Relaxed structures: amorphous Al41Hf36Zr23 oxynitride with 40% N

A learned potential made each cell by melting and quenching, and DFT then relaxed it at 0 K.

A cell of the glass, with its volume free (Al16Hf15N24O36Zr9), relaxed in r2SCAN+rVV10:
100
Lattice="10.6756 0 0 0 10.6756 0 0 0 10.6756" pbc="T T T"
Zr 7.93 5.347 0.039
Hf 1.079 8.085 0.02
O 6.584 1.973 0.118
Al 10.451 3.355 0.115
O 3.984 2.357 0.273
O 2.989 8.52 0.572
O 5.299 7.323 0.786
Al 5.126 1.042 0.927
O 6.22 4.563 0.996
N 8.881 3.675 1.096
N 1.324 3.303 1.17
N 3.509 5.067 1.322
Hf 2.077 1.346 1.432
Zr 8.702 8.213 1.594
N 0.188 7.427 1.694
N 6.783 9.214 1.688
O 3.744 0.049 1.927
O 0.76 0.192 2.138
Hf 7.174 2.972 2.119
Hf 10.231 5.288 2.083
N 8.444 6.287 2.238
Hf 4.828 8.539 2.319
Al 5.164 5.189 2.402
N 5.876 1.372 2.586
Hf 2.508 4.218 2.926
O 9.103 9.693 2.949
O 8.453 1.645 3.059
Al 1.379 7.47 3.144
O 2.911 2.198 3.154
N 5.608 6.844 3.307
Hf 7.277 10.599 3.28
O 3.121 7.738 3.398
N 1.15 5.658 3.533
Al 10.632 10.317 3.54
N 6.5 4.194 3.637
Hf 4.27 0.907 3.887
O 9.896 3.976 4.018
Zr 7.389 6.068 4.032
O 5.289 9.721 4.038
N 3.987 4.861 4.123
O 0.682 8.8 4.109
Al 9.326 2.335 4.421
Al 4.152 6.676 4.468
N 10.487 0.875 4.929
Al 5.261 3.875 5.007
O 7.695 7.865 4.977
O 5.267 2.107 5.293
O 2.875 0.57 5.446
Hf 0.498 4.875 5.406
N 7.463 10.588 5.387
O 10.192 6.73 5.554
Al 0.278 8.327 5.739
Al 1.317 1.46 5.817
N 1.76 3.252 5.784
N 8.313 2.304 5.932
Zr 6.201 8.955 5.92
N 4.632 7.331 6.135
Al 9.133 0.307 6.158
N 7.578 5.533 6.209
Al 6.624 1.354 6.327
Al 8.641 7.136 6.464
O 9.565 9.108 6.476
O 1.727 8.611 6.579
O 4.893 4.438 6.729
O 1.955 5.724 6.913
O 5.353 10.596 6.886
Zr 8.218 3.849 7.23
O 10.163 4.389 7.244
Hf 3.484 0.44 7.382
Zr 2.899 3.866 7.38
Zr 3.033 7.583 7.537
O 7.267 7.956 7.502
O 1.423 0.971 7.567
Zr 5.951 6.1 7.571
O 9.458 0.409 7.944
N 6.877 2.099 8.087
O 4.008 2.21 8.141
O 9.687 7.011 8.08
O 3.22 9.502 8.522
Hf 9.13 8.984 8.572
Hf 0.405 5.598 8.682
N 7.002 4.715 8.941
N 4.959 7.382 8.916
Al 0.498 0.539 9.066
O 1.698 3.886 9.13
Hf 5.582 3.128 9.359
O 4.08 4.626 9.378
N 2.009 6.812 9.373
Zr 8.132 1.226 9.48
N 7.658 10.023 9.564
N 0.03 9.471 9.731
O 10.196 1.859 9.879
Hf 6.278 8.653 10.145
O 2.066 0.517 10.21
Al 3.319 9.943 10.218
Hf 3.834 6.46 10.393
O 8.062 7.507 10.37
O 5.004 10.343 10.407
N 10.215 5.31 10.483
Al 2.837 3.794 10.648

A cell of the glass, with its volume free (Al16Hf14N24O36Zr10), relaxed in r2SCAN+rVV10:
100
Lattice="10.7672 0 0 0 10.7672 0 0 0 10.7672" pbc="T T T"
N 6.474 8.177 0.122
O 5.084 3.866 0.242
Hf 1.085 7.393 0.315
Hf 8.425 7.721 0.303
Hf 6.105 10.187 0.666
Hf 6.054 5.616 0.793
Hf 3.14 10.067 0.832
N 4.372 1.183 1.016
Al 1.516 4.118 0.989
O 1.073 9.324 1.014
Hf 10.264 10.504 1.024
N 10.457 3.508 1.21
O 1.842 5.811 1.273
O 2.532 2.836 1.507
Zr 5.875 2.447 1.735
Hf 9.001 4.931 1.653
N 10.252 6.803 1.74
O 8.853 9.267 1.707
O 7.18 4.093 1.753
O 6.924 0.69 2.146
O 7.654 6.791 2.235
N 4.734 9.351 2.176
N 4.85 6.249 2.274
O 0.129 0.837 2.528
Al 3.319 1.808 2.665
O 2.666 0.081 2.816
Al 0.907 6.149 2.909
Zr 5.898 7.842 2.973
Zr 0.016 2.795 3.33
O 1.258 4.467 3.422
O 2.099 7.454 3.352
Zr 9.14 7.861 3.392
N 4.859 2.542 3.477
Al 3.631 6.517 3.643
O 9.39 4.306 3.665
Al 6.712 10.75 3.752
Al 3.736 9.647 3.861
O 2.035 2.175 4.009
O 7.492 9.148 4.015
Al 1.29 0.414 4.154
O 10.39 9.317 4.279
O 10.749 6.758 4.366
O 7.734 0.971 4.741
N 4.614 7.861 4.659
Al 1.099 8.244 4.749
N 5.123 10.61 4.712
O 8.267 6.765 4.933
N 3.338 5.344 4.978
N 10.6 1.365 5.079
Al 2.224 3.889 5.061
N 2.215 9.772 5.088
Zr 4.837 1.768 5.337
Hf 9.187 10.69 5.436
Hf 9.675 5.251 5.539
O 3.209 2.729 6.166
N 0.69 4.191 6.235
Hf 5.266 9.204 6.334
Zr 4.384 6.214 6.415
N 8.61 3.781 6.498
Al 8.029 7.483 6.526
O 1.144 7.839 6.509
O 5.612 4.631 6.841
O 6.331 7.494 6.828
O 6.103 1.916 6.896
Hf 10.275 2.521 6.888
O 9.015 8.988 6.855
Al 2.354 9.238 6.922
Al 6.922 3.436 6.966
O 3.854 0.2 7.156
O 9.16 0.82 7.295
N 9.261 6.394 7.422
N 3.836 8.221 7.497
Al 2.969 1.723 7.57
O 6.602 10.081 7.622
O 1.248 1.591 7.852
O 3.261 5.213 7.973
Hf 10.521 7.987 8.007
O 1.172 9.66 8.24
Zr 1.297 4.748 8.379
Hf 5.471 0.695 8.705
Hf 8.595 4.883 8.709
O 6.922 3.722 8.756
N 10.154 3.671 8.792
Zr 8.472 10.467 8.832
Zr 4.87 4.187 8.92
N 4.042 2.271 8.961
Al 0.943 0.387 9.126
O 0.773 6.598 9.245
Zr 4.58 8.034 9.491
O 5.216 6.073 9.711
N 9.604 8.825 9.746
N 7.091 0.596 9.982
N 1.728 3.542 9.998
N 4.608 10.04 9.971
N 10.185 0.889 10.053
Al 10.67 2.731 10.263
O 2.13 0.662 10.394
Al 3.135 2.195 10.627
N 8.258 5.705 10.575
O 2.975 8.063 10.706

A cell of the glass, with its volume free (Al17Hf14N23O35Zr8), relaxed in r2SCAN+rVV10:
97
Lattice="10.6053 0 0 0 10.6053 0 0 0 10.6053" pbc="T T T"
Zr 10.177 3.167 0.052
O 2.062 9.645 0.215
O 6.796 3.276 0.345
O 5.091 9.59 0.31
Al 6.115 8.069 0.423
O 8.667 5.079 0.522
Al 1.213 8.162 0.82
Zr 4.722 3.122 1
N 5.421 6.457 0.999
Al 6.466 10.58 1.021
N 10.089 7.593 1.055
O 0.562 4.524 1.239
O 9.671 10.181 1.248
O 8.948 2.163 1.348
O 0.745 1.925 1.406
N 3.225 1.898 1.445
O 3.387 4.754 1.642
N 7.105 9.005 1.837
N 5.855 1.364 2.068
Hf 9.787 5.772 2.143
Al 9.023 8.739 2.234
O 2.102 7.824 2.341
Hf 7.458 2.727 2.53
Hf 1.831 3.354 2.533
O 5.772 3.968 2.718
Hf 10.071 0.946 2.796
Hf 4.961 5.729 2.773
O 8.642 4.354 3.201
Hf 4.216 1.053 3.336
O 8.839 7.242 3.337
O 2.053 0.207 3.365
Al 6.096 8.742 3.396
Al 2.64 9.166 3.428
O 4.414 9.496 3.351
O 9.984 9.596 3.586
N 0.594 5.387 3.753
N 8.396 1.528 3.866
N 0.448 2.498 3.913
Al 1.786 6.736 3.896
N 3.199 2.768 4.142
O 3.439 6.176 4.135
N 6.046 6.997 4.061
Hf 9.917 4.027 4.705
O 7.098 9.394 4.711
N 1.825 8.325 4.916
Hf 1.726 1.368 5.178
N 5.543 1.678 5.224
Hf 8.068 7.263 5.186
Al 0.101 9.14 5.16
Zr 7.341 0.672 5.325
Al 4.509 3.252 5.336
Al 4.747 6.574 5.254
O 5.156 4.919 5.75
O 8.503 5.421 5.771
N 3.236 0.113 5.924
O 0.187 0.164 5.88
N 9.743 8.048 6.229
Al 2.95 8.946 6.266
O 9.186 3.043 6.393
O 4.415 7.817 6.391
O 1.111 2.265 6.882
N 3.824 3.144 7.132
O 0.467 4.979 7.095
O 7.245 7.859 7.16
N 8.241 0.093 7.259
Zr 4.403 1.081 7.26
Al 8.739 8.893 7.474
Zr 9.914 1.451 7.557
Hf 8.946 4.743 7.65
Al 5.61 8.134 7.72
Zr 1.96 3.745 7.907
Hf 4.854 4.762 7.858
O 2.28 8.607 7.881
N 5.308 9.901 8.036
Zr 1.183 6.834 8.065
N 2.911 5.639 8.167
O 6.232 1.914 8.324
O 6.949 5.084 8.31
Al 6.824 0.204 8.466
N 8.943 3.097 8.944
O 9.871 6.264 8.855
O 3.265 0.737 9.054
O 9.361 8.927 9.176
N 4.796 7.446 9.256
Hf 3.702 9.302 9.435
N 10.582 1.003 9.505
Al 7.412 2.298 9.622
O 1.574 3.147 9.746
N 4.756 4.366 9.851
N 7.52 0.464 10.141
O 1.794 7.103 10.097
O 7.465 7.292 10.142
Al 9.21 7.366 10.074
Al 9.295 10.472 10.179
Hf 6.789 5.327 10.34
Zr 3.595 6.006 10.344
Hf 1.876 1.079 10.506

A cell of the glass, with its volume free (Al16Hf14N24O36Zr10), relaxed in r2SCAN+rVV10:
100
Lattice="10.7276 0 0 0 10.7276 0 0 0 10.7276" pbc="T T T"
Hf 6.91 9.39 0.048
O 7.095 5.478 0.053
N 1.611 5.476 0.178
Zr 10.717 9.76 0.247
N 4.725 9.518 0.411
Hf 7.904 3.527 0.514
O 9.545 7.742 0.483
O 8.651 10.259 0.713
Al 10.714 4.982 0.845
O 0.794 0.915 0.987
Al 1.346 7.336 1.127
N 3.219 7.32 1.153
O 6.626 7.724 1.256
O 4.262 1.642 1.535
Hf 3.377 5.2 1.524
N 10.209 3.337 1.567
Al 6.664 5.954 1.826
O 7.59 1.985 1.985
O 0.803 8.971 2.015
O 6.696 4.17 2.091
Zr 4.805 8.228 2.236
N 0.133 6.206 2.338
Al 9.371 7.409 2.251
Hf 8.152 0.208 2.598
O 2.612 3.518 2.588
N 4.94 6.019 2.614
Hf 0.785 2.205 2.665
O 8.245 6.088 2.702
O 6.438 9.939 2.764
Al 3.833 2.173 3.107
O 10.171 0.73 3.225
Al 6.828 2.961 3.329
N 9.088 8.888 3.351
Al 10.681 9.747 3.363
Hf 9.749 4.931 3.745
O 2.401 1.408 3.935
O 3.462 8.491 3.882
N 5.349 2.225 4.248
O 5.935 7.73 4.193
N 0.12 3.183 4.436
O 8.187 3.485 4.427
Al 4.993 6.041 4.478
N 7.911 0.623 4.671
Hf 7.453 8.973 4.678
O 0.958 9.972 4.724
Al 2.1 8.722 5.032
N 3.508 4.804 5.064
Al 6.186 0.792 5.212
O 6.104 4.898 5.224
Al 4.598 8.744 5.268
Hf 1.939 3.548 5.38
Al 2.093 0.546 5.501
Zr 9.337 1.936 5.47
N 9.475 5.826 5.543
O 1.438 7.285 5.701
N 5.906 9.803 5.92
O 4.573 7.14 6.097
N 3.145 9.843 6.074
Zr 4.873 3.373 6.181
Hf 7.786 4.856 6.319
O 8.163 8.126 6.332
N 3.038 2.098 6.44
Hf 2.825 6.147 6.561
Al 9.784 7.361 6.597
O 0.746 0.96 6.774
O 5.808 1.465 6.857
N 1.457 4.63 7.014
N 8.944 3.243 7.116
O 8.791 0.636 7.284
Hf 4.379 0.022 7.409
O 10.712 8.883 7.384
O 6.429 3.643 7.518
Al 10.315 10.585 7.668
O 4.131 4.701 7.834
Zr 6.384 7.929 7.755
Al 2.019 1.747 8.017
Zr 10.363 4.448 8.037
N 7.28 6.013 7.995
N 10.178 6.56 8.26
Zr 7.427 1.907 8.36
O 4.699 9.066 8.369
O 2.412 6.844 8.465
Al 0.82 7.739 8.59
N 3.284 0.834 9.008
N 1.169 3.038 9.053
Hf 5.781 4.934 9.125
Zr 2.488 4.688 9.248
N 7.631 8.472 9.19
O 10.716 0.282 9.326
O 5.041 6.84 9.337
O 6.345 0.432 9.588
Zr 8.6 6.614 9.673
O 6.435 3.092 9.922
O 8.674 1.981 9.983
Hf 3.592 8.151 9.968
N 9.539 4.586 10.102
N 1.356 8.481 10.166
Zr 10.602 2.194 10.395
O 4.119 4.492 10.544
Hf 4.567 0.753 10.575

A cell of the glass, with its volume free (Al16Hf15N24O36Zr9), relaxed in r2SCAN+rVV10:
100
Lattice="10.6689 0 0 0 10.6689 0 0 0 10.6689" pbc="T T T"
Al 7.108 3.644 0.051
N 8.858 3.134 0.286
O 3.037 10.007 0.32
O 5.538 0.019 0.374
N 9.467 6.708 0.385
N 3.102 2.319 0.537
O 0.949 4.039 0.659
N 6.643 5.313 0.729
Al 4.75 1.528 1.016
O 4.164 7.535 0.964
O 5.993 2.749 1.123
O 3.805 4.917 1.302
Hf 0.393 5.944 1.359
N 6.945 8.623 1.475
O 9.572 1.112 1.735
O 1.745 7.519 1.716
O 10.117 9.062 1.818
Hf 4.628 9.395 1.799
Zr 7.947 6.505 1.865
Al 2.234 3.377 2.082
Al 3.179 6.393 2.1
Hf 9.218 3.062 2.37
Zr 5.486 4.326 2.378
O 4.58 0.726 2.623
N 9.573 5.046 2.576
O 1.859 5.128 2.776
Al 9.484 10.424 2.758
O 2.846 9.459 2.939
N 0.695 2.798 3.249
O 3.784 3.208 3.252
Hf 1.047 8.651 3.34
Al 7.094 9.077 3.29
N 6.578 5.696 3.413
N 7.414 3.077 3.541
O 3.861 6.48 3.744
O 0.231 6.836 3.829
O 8.119 7.676 3.8
N 5.347 8.849 3.856
N 7.997 10.523 3.884
Al 4.102 1.689 4.039
N 0.069 10.303 4.09
Hf 0.478 4.674 4.247
Al 7.469 4.594 4.644
Hf 0.799 1.418 4.798
Al 9.379 6.9 4.767
Hf 3.591 9.604 4.806
Hf 7.309 1.588 4.928
Hf 5.796 6.985 4.87
N 2.823 0.889 5.168
Al 2.831 6.658 5.177
O 5.325 1.338 5.287
O 9.421 1.733 5.326
N 9.177 5.113 5.293
N 2.06 8.33 5.321
O 1.938 5.283 5.72
Zr 9.254 9.987 5.684
O 6.209 5.101 5.838
O 0.776 3.168 5.994
N 9.707 8.017 6.157
O 4.222 6.836 6.261
N 6.866 7.915 6.469
N 7.408 2.89 6.671
Hf 9.363 3.466 6.664
O 7.697 0.07 6.846
O 4.249 9.586 6.826
Al 2.145 3.958 6.921
O 3.809 3.186 6.966
N 0.182 10.529 7.014
Hf 3.94 1.138 7.092
Zr 0.661 8.562 7.374
Al 3.824 7.965 7.505
Zr 5.714 4.259 7.624
Hf 8.337 6.957 7.738
Zr 6.317 9.351 7.732
O 5.598 0.765 8.138
O 9.427 5.052 8.078
O 2.298 7.673 8.202
Al 0.534 1.11 8.329
Hf 7.609 1.532 8.353
N 9.688 2.274 8.391
O 2.425 0.935 8.479
O 6.908 5.702 8.466
N 1.529 3.834 8.608
O 9.945 7.701 8.626
O 4.623 8.218 9.047
N 4.443 5.208 9.051
O 6.54 3.062 9.171
N 7.324 8.318 9.263
Zr 10.355 4.016 9.522
O 0.84 9.087 9.819
N 8.338 0.109 9.939
Zr 5.734 6.568 9.914
Hf 2.87 4.359 10.067
O 0.526 1.087 10.159
Hf 2.541 8.11 10.24
Al 2.296 0.859 10.369
O 1.909 6.154 10.413
Zr 9.605 8.66 10.393
Al 9.483 1.353 10.662
Al 6.987 9.734 10.657

A cell of the glass, with its volume free (Al17Hf15N25O36Zr9), relaxed in r2SCAN+rVV10:
102
Lattice="10.7088 0 0 0 10.7088 0 0 0 10.7088" pbc="T T T"
N 1.978 3.041 0.063
O 3.628 0.749 0.219
Al 0.143 3.342 0.226
Al 2.814 4.665 0.343
O 1.533 5.879 0.375
O 10.653 8.927 0.527
Al 9.344 7.93 1.137
Hf 5.662 4.809 1.226
N 0.68 0.626 1.29
O 5.422 9.923 1.339
N 2.377 8.306 1.407
Zr 2.401 1.648 1.531
N 5.655 7.079 1.518
N 7.728 1.166 1.613
Al 9.447 5.004 1.723
N 3.372 5.15 2.016
O 10.177 6.609 2.005
N 10.595 3.507 2.091
Al 7.031 10.249 2.113
N 8.122 8.74 2.239
O 7.775 5.363 2.252
Hf 4.233 8.528 2.296
Zr 1.783 6.439 2.427
Zr 9.59 1.571 2.476
Hf 0.978 9.657 2.5
N 5.492 3.347 2.606
Hf 7.094 7.016 3.086
Al 3.877 3.93 3.257
N 2.563 2.62 3.384
N 2.682 10.264 3.544
Al 0.969 3.653 3.631
O 3.218 7.311 3.718
Zr 6.653 2.071 3.751
N 8.615 2.717 3.789
N 10.288 0.075 3.893
O 0.603 8.093 3.919
O 0.853 5.419 3.975
O 5.386 8.406 4.024
N 7.058 10.592 3.994
Hf 8.745 9.469 4.281
Al 3.17 1.177 4.555
O 8.649 7.408 4.604
O 4.924 1.212 4.679
O 3.941 4.928 4.725
O 6.225 6.162 4.72
Al 10.371 6.553 4.781
Al 4.493 6.676 4.863
O 0.356 3.123 5.159
Zr 2.275 8.797 5.229
Zr 5.585 10 5.448
O 9.188 5.317 5.529
Hf 9.029 3.32 5.601
O 6.987 2.783 5.775
Al 10.338 0.235 5.894
O 2.816 2.21 5.987
O 3.594 7.512 6.2
O 3.602 10.193 6.206
N 9.081 9.645 6.297
Hf 7.516 6.535 6.352
O 0.534 6.928 6.364
Zr 3.827 4.069 6.545
N 1.078 9.909 6.491
N 6.28 8.32 6.715
N 9.919 1.745 6.894
O 6.508 0.254 7.064
Zr 1.203 2.583 7.08
Al 6.407 1.988 7.239
O 5.046 5.639 7.213
N 2.126 4.413 7.53
Al 0.755 5.588 7.615
Hf 10.477 8.579 7.61
O 7.639 5.076 7.784
N 8.642 7.5 7.823
Al 2.54 10.325 7.834
N 4.932 2.889 7.859
Hf 7.64 9.406 7.891
O 10.174 4.235 8.013
Zr 4.656 7.675 8.045
O 7.649 2.447 8.416
Al 9.389 2.58 8.408
N 1.929 1.227 8.602
O 4.029 9.705 8.824
Hf 5.878 4.561 8.854
O 0.188 6.746 8.903
O 1.321 9.325 8.964
O 9.451 9.958 8.959
O 3.054 7.092 9.077
Hf 8.921 5.863 9.161
O 5.88 6.621 9.398
Hf 3.677 2.27 9.492
O 6.436 9.19 9.744
O 5.758 1.272 9.878
Hf 0.234 0.205 9.956
N 9.761 2.016 10.111
Hf 1.636 7.701 10.244
Al 5.044 10.383 10.239
N 4.377 4.199 10.256
Hf 7.461 2.162 10.508
N 7.087 4.135 10.541
O 8.292 7.167 10.634
O 9.81 4.785 10.683
Al 6.561 7.644 10.665
